Relaxed structures from a DFT study of a Ge dangling bond (backed by three Ge) near the interface of GeO2 on Ge(001) (model 2)

They can include metastable forms and reference structures, such as a clean host or a free molecule. Learned potentials proposed many of the starting structures, and made any amorphous part.

A periodic cell (Ge248H7O128, charge -1), relaxed in HSE06:
383
Lattice="11.3532 11.3532 0 -11.3532 11.3532 0 -0.3471 0.6245 28.2975" pbc="T T T"
O -0.242 2.519 0.101
O -0.224 13.876 0.078
Ge -6.727 15.625 0.145
Ge 4.582 15.691 0.119
O -5.147 8.182 0.153
O 6.247 8.174 0.173
O 0.673 8.374 0.199
Ge 7.647 13.04 0.209
O 0.661 19.735 0.189
O 4.001 9.801 0.347
O -7.384 9.796 0.37
O -1.504 10.158 0.893
O 9.847 10.158 0.917
O -1.807 4.521 1.049
O -1.81 15.819 1.04
Ge 2.926 5.679 1.407
Ge -6.124 9.006 1.365
Ge 5.211 8.958 1.355
Ge 2.913 17.075 1.422
Ge -0.293 9.029 1.538
Ge -2.673 11.432 1.462
Ge -5.383 14.076 1.494
Ge 8.703 11.34 1.644
Ge 5.861 14.191 1.565
Ge -2.942 17.032 1.645
Ge -0.287 20.361 1.551
Ge -2.944 5.742 1.658
Ge 0.365 13.804 1.743
Ge 0.394 2.443 1.763
Ge -9.091 12.127 1.776
Ge 2.238 12.128 1.766
Ge 1.379 4.424 2.845
Ge -7.218 7.308 2.842
Ge 4.112 7.279 2.842
Ge 6.897 10.15 2.823
Ge -4.412 10.233 2.776
Ge 1.38 15.767 2.832
Ge -1.549 18.653 2.846
Ge -1.541 7.338 2.865
Ge -7.132 13.047 2.938
Ge -10.065 10.231 3.001
Ge 1.279 10.233 3.003
Ge 4.194 13.001 2.964
Ge -1.422 1.501 3.126
Ge -1.459 12.831 3.078
Ge -4.409 15.712 3.05
Ge 6.974 15.755 3.08
Ge -0.094 5.863 4.24
Ge -3.044 8.726 4.246
Ge -0.088 17.207 4.238
Ge 5.551 5.906 4.343
Ge -8.635 8.703 4.304
Ge 2.713 8.701 4.295
Ge 8.326 8.683 4.264
Ge -5.783 11.549 4.333
Ge -2.89 2.996 4.413
Ge 2.806 3.113 4.368
Ge -5.811 5.925 4.359
Ge 5.576 11.536 4.356
Ge -2.892 14.342 4.386
Ge 2.801 14.467 4.371
Ge -0.083 0.127 4.576
Ge -0.104 11.496 4.553
Ge 1.293 7.277 5.723
Ge -7.186 10.103 5.741
Ge 4.157 10.091 5.748
Ge -1.468 15.794 5.741
Ge 1.293 18.626 5.719
Ge 1.393 1.643 5.795
Ge -1.463 4.456 5.755
Ge 4.155 4.516 5.812
Ge -4.348 7.304 5.756
Ge 6.997 7.281 5.762
Ge -1.612 10.062 5.789
Ge 9.743 10.051 5.795
Ge -4.358 12.949 5.777
Ge 6.994 12.949 5.791
Ge 1.382 12.99 5.788
Ge 4.154 15.866 5.814
Ge -0.057 3.038 7.197
Ge -2.92 5.865 7.154
Ge 2.71 5.897 7.205
Ge -5.774 8.703 7.186
Ge -0.149 8.662 7.17
Ge 5.581 8.696 7.187
Ge -8.58 11.54 7.182
Ge -2.963 11.523 7.209
Ge 2.766 11.542 7.18
Ge 8.394 11.518 7.213
Ge -5.771 14.4 7.177
Ge -0.059 14.392 7.193
Ge 5.579 14.403 7.186
Ge -2.915 17.204 7.153
Ge 2.708 17.25 7.206
Ge -0.144 20.008 7.175
Ge 1.293 10.124 8.549
Ge 1.296 21.477 8.549
Ge -1.502 1.599 8.589
Ge -4.342 4.459 8.589
Ge 1.326 4.452 8.639
Ge -1.522 7.246 8.622
Ge -7.192 7.288 8.609
Ge 4.16 7.287 8.611
Ge -4.37 10.12 8.63
Ge 6.981 10.118 8.631
Ge -7.184 12.973 8.602
Ge -1.503 12.952 8.586
Ge 4.165 12.97 8.604
Ge -4.343 15.807 8.588
Ge 1.324 15.803 8.638
Ge -1.524 18.593 8.621
Ge -2.925 3.031 9.989
Ge -2.956 8.666 10.022
Ge 2.72 8.726 9.968
Ge -0.089 11.535 10.022
Ge -5.772 11.572 10.023
Ge 5.58 11.571 10.024
Ge -8.601 14.376 10.05
Ge -2.924 14.383 9.99
Ge -5.773 17.202 10.034
Ge 5.578 17.204 10.035
Ge -2.955 20.016 10.021
Ge 2.721 20.078 9.969
Ge -0.087 22.887 10.023
Ge -0.104 5.845 10.057
Ge 2.75 14.377 10.05
Ge -0.104 17.197 10.057
Ge 1.351 7.293 11.403
Ge -7.218 10.141 11.377
Ge -1.515 10.079 11.408
Ge 4.134 10.14 11.377
Ge -4.359 13.012 11.424
Ge 6.994 13.013 11.423
Ge 1.351 18.645 11.403
Ge -1.515 21.431 11.408
Ge -1.533 4.413 11.454
Ge -4.38 7.274 11.476
Ge -10.023 12.955 11.473
Ge 1.329 12.955 11.473
Ge -7.176 15.783 11.488
Ge -1.534 15.765 11.455
Ge 4.177 15.783 11.488
Ge -4.381 18.627 11.476
Ge -2.977 11.511 12.749
Ge 8.376 11.511 12.748
Ge -5.862 8.722 12.825
Ge -0.074 8.664 12.826
Ge 5.491 8.721 12.825
Ge -0.074 20.017 12.826
Ge -0.106 3.024 12.891
Ge -2.959 5.822 12.879
Ge 2.76 5.906 12.859
Ge -8.556 11.533 12.86
Ge 2.796 11.533 12.86
Ge -5.747 14.388 12.945
Ge -0.107 14.377 12.891
Ge 5.606 14.388 12.945
Ge -2.958 17.176 12.879
Ge 2.76 17.259 12.858
Ge -1.446 7.196 14.237
Ge 1.391 10.054 14.211
Ge -4.437 10.17 14.175
Ge 6.916 10.17 14.174
Ge -1.578 12.866 14.182
Ge 9.776 12.866 14.181
Ge -1.446 18.549 14.238
Ge 1.391 21.408 14.21
Ge 1.325 4.521 14.262
Ge 4.118 7.339 14.348
Ge -7.125 12.889 14.342
Ge 4.228 12.889 14.343
Ge 1.324 15.874 14.262
Ge 4.117 18.693 14.347
Ge -4.36 15.828 14.419
Ge 6.993 15.827 14.419
Ge -3.088 8.568 15.383
Ge -3.087 19.923 15.383
Ge -0.036 11.503 15.497
Ge -0.035 22.857 15.497
Ge -2.952 14.256 15.639
Ge 8.401 14.254 15.638
Ge -8.554 14.446 15.555
Ge 2.799 14.446 15.554
Ge -0.105 5.848 15.808
Ge -5.498 6.293 15.774
Ge 2.673 8.693 15.82
Ge -5.725 11.446 15.842
Ge 5.629 11.445 15.842
Ge -0.105 17.2 15.808
Ge -5.497 17.647 15.776
Ge 2.673 20.047 15.818
O -4.221 7.446 16.135
O -4.22 18.802 16.136
H -7.711 15.306 16.509
H 3.641 15.306 16.509
O -2.509 9.399 16.812
Ge -10.145 13.127 16.782
Ge 1.207 13.127 16.779
O -2.512 20.761 16.809
Ge -1.241 3.987 16.954
Ge -1.24 15.34 16.956
Ge -0.963 10.096 17.239
Ge -4.295 12.946 17.188
Ge 7.061 12.943 17.188
Ge -0.963 21.451 17.239
Ge 1.051 7.461 17.299
Ge -7.312 10.12 17.268
Ge 4.043 10.118 17.268
Ge 1.051 18.815 17.296
O 5.26 17.558 17.449
O 0.057 2.916 17.522
O 5.263 6.206 17.451
O 0.057 14.268 17.523
O 0.006 8.767 17.884
O 0.002 20.118 17.881
O -5.429 14.063 18.037
O 5.93 14.061 18.04
Ge -8.761 11.898 18.365
Ge 2.594 11.899 18.36
O -2.132 4.263 18.454
O -6.778 8.91 18.482
O 4.576 8.91 18.484
O -1.362 11.252 18.493
O 9.993 11.251 18.496
O -2.13 15.617 18.456
O 1.641 6.615 18.749
O 1.645 17.972 18.746
Ge -6.05 7.349 18.784
Ge 5.304 7.349 18.788
Ge -2.99 11.801 18.909
Ge 8.365 11.799 18.912
O -4.01 10.361 18.978
O 7.347 10.36 18.987
O -7.99 13.333 19.101
O 3.364 13.336 19.094
O -9.752 11.003 19.508
O 1.604 11.008 19.506
Ge -6.346 13.732 19.485
Ge 5.008 13.731 19.484
O -4.555 7.726 19.621
O 6.797 7.727 19.627
O 4.416 6.393 19.962
O 4.414 17.748 19.96
Ge -1.517 4.249 20.078
Ge -1.517 15.608 20.081
O -5.701 12.264 20.177
O 5.647 12.261 20.178
H -2.838 12.523 20.242
H 8.516 12.525 20.244
O -0.599 5.726 20.277
Ge 1.143 5.902 20.272
Ge -4.062 9.254 20.302
Ge 7.293 9.253 20.311
O -0.596 17.084 20.273
Ge 1.146 17.259 20.269
O -0.542 2.856 20.482
O 1.828 4.293 20.538
O -0.541 14.216 20.488
O 1.831 15.65 20.535
O -6.2 14.993 20.654
O 5.15 14.993 20.653
O -2.938 4.024 21.042
O -2.501 9.061 21.021
O -2.939 15.39 21.042
O -2.502 20.408 21.035
Ge -10.271 11.257 21.148
Ge 1.087 11.261 21.147
Ge -6.333 16.642 21.167
Ge 5.018 16.643 21.163
Ge 0.924 3.052 21.41
O -0.611 11.036 21.39
Ge 0.928 14.412 21.411
O -0.615 22.383 21.397
O 1.566 6.892 21.643
O -5.013 9.981 21.596
O 6.341 9.984 21.603
O -9.688 12.85 21.576
O 1.668 12.855 21.577
O 1.57 18.25 21.639
Ge -5.639 11.591 21.779
Ge 5.707 11.591 21.781
O -4.849 5.829 21.88
O -4.85 17.185 21.888
O -9.546 9.965 22.038
O 1.808 9.964 22.031
O -7.377 8.292 22.335
O 3.974 8.288 22.335
Ge -1.609 9.915 22.263
Ge -1.612 21.264 22.277
Ge -3.492 4.9 22.432
O 3.846 5.378 22.446
Ge -3.489 16.259 22.438
O 3.848 16.735 22.447
O -7.173 11.31 22.539
O 4.177 11.306 22.545
Ge 2.976 6.863 22.667
O -4.844 12.783 22.736
O 6.487 12.797 22.736
Ge 2.977 18.221 22.665
Ge -8.024 9.837 22.831
Ge 3.326 9.832 22.834
O -2.15 5.886 22.916
O -2.148 17.245 22.923
O 0.518 3.601 23.007
O 0.531 14.969 23.008
O -0.965 8.567 23.147
O -0.963 19.924 23.167
O -2.557 10.93 23.321
O 8.792 10.935 23.328
Ge -2.007 7.348 23.84
O -3.92 15.232 23.762
O 7.43 15.235 23.763
Ge -1.998 18.697 23.863
O -3.65 7.942 24.01
O -3.641 19.301 24.019
Ge -4.639 13.715 24.187
Ge 6.71 13.719 24.189
O -10.729 11.046 24.275
O 0.628 11.033 24.267
O 2.642 6.962 24.378
H -9.987 10.441 24.441
H 1.367 10.426 24.437
O 2.645 18.32 24.376
O -8.341 9.746 24.564
O 3.006 9.739 24.565
Ge 0.916 3.276 24.67
Ge 0.917 14.638 24.673
O -8.793 14.068 24.787
O 2.565 14.073 24.784
Ge -2.884 11.22 25.009
Ge 8.461 11.219 25.016
O -6.048 14.132 25.095
O 5.328 14.141 25.143
O -3.494 12.849 25.171
O 7.843 12.846 25.177
O -1.137 7.059 25.299
O -1.124 18.402 25.316
O 0.687 4.813 25.418
O -6.24 8.134 25.37
O 5.111 8.139 25.367
Ge 3.364 8.208 25.377
Ge -4.532 8.491 25.418
Ge 6.821 8.485 25.425
O -0.115 13.46 25.436
O 0.691 16.166 25.434
Ge 3.366 19.568 25.373
O -0.121 2.115 25.454
O -4.201 10.203 25.561
O 7.149 10.199 25.575
Ge -11.243 11.762 25.768
Ge 0.119 11.758 25.758
Ge -7.533 14.086 25.987
Ge 3.814 14.102 25.989
O -1.498 11.13 26.071
O 9.845 11.137 26.079
Ge -0.583 5.692 26.2
Ge -0.596 17.024 26.227
O -1.977 4.7 26.565
O -1.979 16.039 26.576
O -3.828 7.577 26.721
O -3.835 18.912 26.718
O 2.516 8.166 26.878
O 2.523 19.52 26.878
O -10.101 11.366 27.029
O 1.274 11.366 27.011
O -7.536 12.631 26.961
O 3.829 12.666 26.991
O -7.801 15.471 27.014
O 3.541 15.496 27.005
H 6.645 13.186 27.223
O 0.161 6.377 27.605
O 0.172 17.728 27.616
O -6.032 17.478 27.708
O 5.366 17.457 27.689
Ge -8.679 11.788 28.004
Ge 2.681 11.787 28.006
Ge -4.2 13.487 28.014
Ge -2.178 3.879 28.102
Ge 1.324 7.606 28.075
Ge -2.234 15.141 28.089
Ge 1.318 18.971 28.064
Ge -4.737 7.244 28.178
Ge -4.733 18.566 28.18
